Relaxed structures: Fm-3m Li2S(110) on Pnma NdScO3(100)

2 cells of Li2S(110) on 1 of NdScO3(100), with [001] along [001]; the film is strained by +0.0% and −1.6% in the plane and +0.4% along its normal. The learned potential PET-MAD placed the film on the substrate, for up to three pairs of terminations. DFT then relaxed up to 6 Å on each side of the interface, with the rest of the substrate held and the rest of the film rigid, and the same atoms of each slab alone.

The interface (36 Li, 14 Nd, 42 O, 18 S and 14 Sc atoms), relaxed in r2SCAN+rVV10:
124
Lattice="5.5714 0 0 0 8.0038 0 0 0 50.4" pbc="T T F"
O 3.626 0.116 6.698
O 3.626 3.89 6.698
O 0.483 2.003 7.306
Nd 2.861 6.007 7.38
Sc 5.404 0.096 7.644
Sc 5.404 3.91 7.643
O 5.21 6.005 7.659
Nd 2.752 2.006 7.772
O 1.609 4.393 8.769
O 1.608 7.613 8.771
O 4.474 0.385 9.379
O 4.472 3.614 9.377
Nd 0.096 6.004 10.166
O 2.223 2.002 10.281
Sc 2.748 0.015 10.492
Sc 2.747 3.989 10.493
O 3.317 6.004 10.624
Nd 5.493 2.002 10.831
O 1.1 4.459 11.684
O 1.1 7.546 11.684
O 3.886 0.458 12.274
O 3.886 3.544 12.274
Nd 2.701 6.003 13.101
O 0.606 2.001 13.196
Sc 0 0 13.428
Sc 0 4.002 13.428
O 4.965 6.003 13.661
Nd 2.87 2.001 13.756
O 1.685 4.459 14.582
O 1.685 7.546 14.582
O 4.471 0.458 15.172
O 4.471 3.544 15.172
Nd 0.084 6.003 15.998
O 2.179 2.001 16.094
Sc 2.786 0 16.326
Sc 2.786 4.002 16.326
O 3.392 6.003 16.558
Nd 5.487 2.001 16.654
O 1.1 4.459 17.48
O 1.1 7.546 17.48
O 3.886 0.458 18.07
O 3.886 3.544 18.07
Nd 2.701 6.003 18.896
O 0.606 2.001 18.992
Sc 0 0 19.224
Sc 0 4.002 19.224
O 4.965 6.003 19.456
Nd 2.87 2.001 19.552
O 1.685 4.459 20.378
O 1.685 7.546 20.378
O 4.469 0.434 20.957
O 4.469 3.568 20.957
Nd 0.05 6.003 21.845
O 2.238 2.001 21.897
Sc 2.802 4.016 22.111
Sc 2.802 7.989 22.111
Nd 5.534 2.001 22.365
O 3.311 6.003 22.365
O 1.076 4.339 23.185
O 1.076 7.666 23.185
O 3.821 0.403 23.926
O 3.821 3.599 23.926
O 0.453 2.001 24.646
O 5.087 6.003 24.674
Nd 2.781 6.002 24.801
Sc 0.053 4.065 24.867
Sc 0.053 7.94 24.867
Nd 2.659 2 25.209
O 1.715 4.176 26.098
O 1.715 7.828 26.098
S 4.39 1.999 27.515
Li 0.431 4.137 27.648
Li 2.943 4.123 27.606
Li 0.431 7.865 27.648
Li 2.944 7.88 27.605
S 4.394 6.001 27.65
Li 0.21 1.999 29.626
Li 3.021 1.999 29.617
S 1.624 0.001 29.69
S 1.624 3.997 29.69
Li 0.201 6.001 29.698
Li 3.027 6.001 29.683
Li 0.228 0.005 31.693
Li 3.013 0.004 31.692
S 4.405 1.999 31.666
Li 0.228 3.993 31.693
Li 3.013 3.994 31.692
S 4.404 6.001 31.703
Li 0.227 1.999 33.704
Li 3.012 1.999 33.704
S 1.619 4 33.704
Li 0.227 6.001 33.704
Li 3.012 6.001 33.704
S 1.619 8.002 33.704
S 4.405 1.999 35.714
Li 0.227 4 35.714
Li 3.012 4 35.714
S 4.405 6.001 35.714
Li 0.227 8.002 35.714
Li 3.012 8.002 35.714
Li 0.227 1.999 37.723
Li 3.012 1.999 37.723
S 1.619 4 37.723
Li 0.227 6.001 37.723
Li 3.012 6.001 37.723
S 1.619 8.002 37.723
S 4.404 1.999 39.705
Li 0.223 4 39.721
Li 3.014 4 39.721
S 4.404 6.001 39.705
Li 0.223 8.002 39.721
Li 3.014 8.002 39.721
Li 0.202 1.998 41.721
Li 3.025 1.998 41.717
Li 0.202 6 41.721
Li 3.025 6 41.717
S 1.617 4 41.753
S 1.617 8.002 41.753
Li 3.149 0 43.627
Li 0.081 4 43.628
Li 3.149 4.002 43.627
Li 0.081 8.002 43.628
S 4.401 1.998 43.704
S 4.401 6 43.704

The strained slab of Fm-3m Li2S(110) alone (36 Li and 18 S atoms), relaxed in r2SCAN+rVV10:
54
Lattice="5.5714 0 0 0 8.0038 0 0 0 30.24" pbc="T T F"
S 4.406 2.001 7.114
S 4.406 6.002 7.114
Li 0.097 0 7.18
Li 3.144 0 7.18
Li 0.097 4.001 7.18
Li 3.144 4.002 7.18
S 1.621 0 9.061
Li 0.213 2 9.091
Li 3.029 2 9.092
S 1.621 4.001 9.061
Li 0.213 6.002 9.091
Li 3.029 6.002 9.092
Li 0.23 -0.001 11.1
Li 3.015 0 11.1
S 4.408 2 11.114
Li 0.23 4.001 11.1
Li 3.015 4.002 11.1
S 4.408 6.002 11.114
S 1.624 -0.001 13.11
Li 0.231 2 13.11
Li 3.017 2 13.11
S 1.624 4.001 13.11
Li 0.231 6.002 13.11
Li 3.017 6.002 13.11
Li 0.231 -0.001 15.12
Li 3.017 -0.001 15.12
S 4.41 2 15.12
Li 0.231 4.001 15.12
Li 3.017 4.001 15.12
S 4.41 6.002 15.12
S 1.624 -0.001 17.13
Li 0.231 2 17.13
Li 3.017 2 17.13
S 1.624 4.001 17.13
Li 0.231 6.002 17.13
Li 3.017 6.002 17.13
Li 0.227 0 19.127
Li 3.018 -0.001 19.127
S 4.409 2.001 19.111
Li 0.227 4.002 19.127
Li 3.018 4.001 19.127
S 4.409 6.003 19.111
Li 0.206 2 21.127
Li 3.029 2 21.123
Li 0.206 6.002 21.127
Li 3.029 6.002 21.123
S 1.621 -0.001 21.159
S 1.621 4.001 21.159
Li 0.085 0 23.034
Li 3.153 0.001 23.034
Li 0.085 4.002 23.034
Li 3.153 4.003 23.034
S 4.405 2 23.11
S 4.405 6.002 23.11
